Relaxed crystal structures

Au2I3Br (P-1), relaxed in r2SCAN+rVV10:
{"group": "P-1", "cell": {"a": 4.334, "b": 8.4, "c": 11.792, "alpha": 83.32, "beta": 87.24, "gamma": 80.01}, "sites": [["Au", "2i", 0.1009, 0.0269, 0.3808], ["Au", "2i", 0.1482, 0.6573, 0.8872], ["I", "2i", 0.0661, 0.6173, 0.1196], ["I", "2i", 0.2534, 0.6942, 0.6613], ["I", "2i", 0.4941, 0.7604, 0.3887], ["Br", "2i", 0.3805, 0.8999, 0.9016]]}

Ag2I3Br (P21/m), relaxed in r2SCAN+rVV10:
{"group": "P2_1/m", "cell": {"a": 7.43, "b": 4.354, "c": 12.165, "beta": 95.88}, "sites": [["Ag", "2e", 0.0359, 0.25, 0.2376], ["Ag", "2e", 0.5743, 0.25, 0.5728], ["I", "2e", 0.1534, 0.25, 0.9006], ["I", "2e", 0.3534, 0.25, 0.1122], ["I", "2e", 0.6075, 0.25, 0.3365], ["Br", "2e", 0.9293, 0.25, 0.6269]]}

Ag2I3Cl (P-1), relaxed in r2SCAN+rVV10:
{"group": "P-1", "cell": {"a": 4.362, "b": 7.888, "c": 11.784, "alpha": 71.65, "beta": 82.31, "gamma": 74.09}, "sites": [["Ag", "2i", 0.4137, 0.0296, 0.3814], ["Ag", "2i", 0.2248, 0.5849, 0.8464], ["I", "2i", -0.1588, 0.7693, 0.092], ["I", "2i", 0.2402, 0.7255, 0.5738], ["I", "2i", 0.0266, 0.7641, 0.3132], ["Cl", "2i", 0.6085, 0.7676, 0.8471]]}

Au2BrCl3 (P-1), relaxed in r2SCAN+rVV10:
{"group": "P-1", "cell": {"a": 4.31, "b": 7.35, "c": 9.941, "alpha": 90.12, "beta": 83.7, "gamma": 80.23}, "sites": [["Au", "2i", 0.2066, 0.0357, 0.3879], ["Au", "2i", 0.0837, 0.6408, 0.8657], ["Cl", "2i", 0.1556, 0.6374, 0.0969], ["Cl", "2i", 0.0073, 0.6486, 0.6339], ["Cl", "2i", 0.4586, 0.7376, 0.3745], ["Br", "2i", 0.3662, 0.9065, 0.8293]]}

Au2I3Cl (P-1), relaxed in r2SCAN+rVV10:
{"group": "P-1", "cell": {"a": 4.426, "b": 7.34, "c": 12.659, "alpha": 79.33, "beta": 92.58, "gamma": 93.44}, "sites": [["Au", "2i", 0.0399, 0.0189, 0.3859], ["Au", "2i", 0.206, 0.6625, 0.8852], ["I", "2i", 0.1438, 0.6425, 0.1021], ["I", "2i", 0.2518, 0.6824, 0.6735], ["I", "2i", 0.3697, 0.7365, 0.4143], ["Cl", "2i", 0.5556, 0.9143, 0.8744]]}

Ag2I3Br (P-1), relaxed in r2SCAN+rVV10:
{"group": "P-1", "cell": {"a": 4.239, "b": 8.713, "c": 12.269, "alpha": 62.95, "beta": 82.97, "gamma": 67.86}, "sites": [["Ag", "2i", 0.4171, 0.032, 0.3753], ["Ag", "2i", 0.4096, 0.5137, 0.8805], ["I", "2i", 0.9173, 0.7594, 0.1304], ["I", "2i", 0.2751, 0.729, 0.6064], ["I", "2i", 0.0593, 0.7636, 0.3472], ["Br", "2i", 0.7274, 0.7438, 0.8846]]}

Ag2I3Br (P-1), relaxed in rev-vdW-DF2:
{"group": "P-1", "cell": {"a": 4.244, "b": 8.654, "c": 12.34, "alpha": 63.74, "beta": 82.81, "gamma": 67.35}, "sites": [["Ag", "2i", 0.418, 0.0333, 0.3744], ["Ag", "2i", 0.4133, 0.5159, 0.8792], ["I", "2i", 0.9166, 0.7597, 0.1286], ["I", "2i", 0.2673, 0.7268, 0.6077], ["I", "2i", 0.0544, 0.7619, 0.3493], ["Br", "2i", 0.7377, 0.7467, 0.8861]]}

Ag2I3Br (P21/m), relaxed in rev-vdW-DF2:
{"group": "P2_1/m", "cell": {"a": 7.481, "b": 4.348, "c": 12.202, "beta": 95.92}, "sites": [["Ag", "2e", 0.039, 0.25, 0.2359], ["Ag", "2e", 0.5746, 0.25, 0.5736], ["I", "2e", 0.1521, 0.25, 0.8995], ["I", "2e", 0.3554, 0.25, 0.1126], ["I", "2e", 0.6093, 0.25, 0.3365], ["Br", "2e", 0.9293, 0.25, 0.626]]}
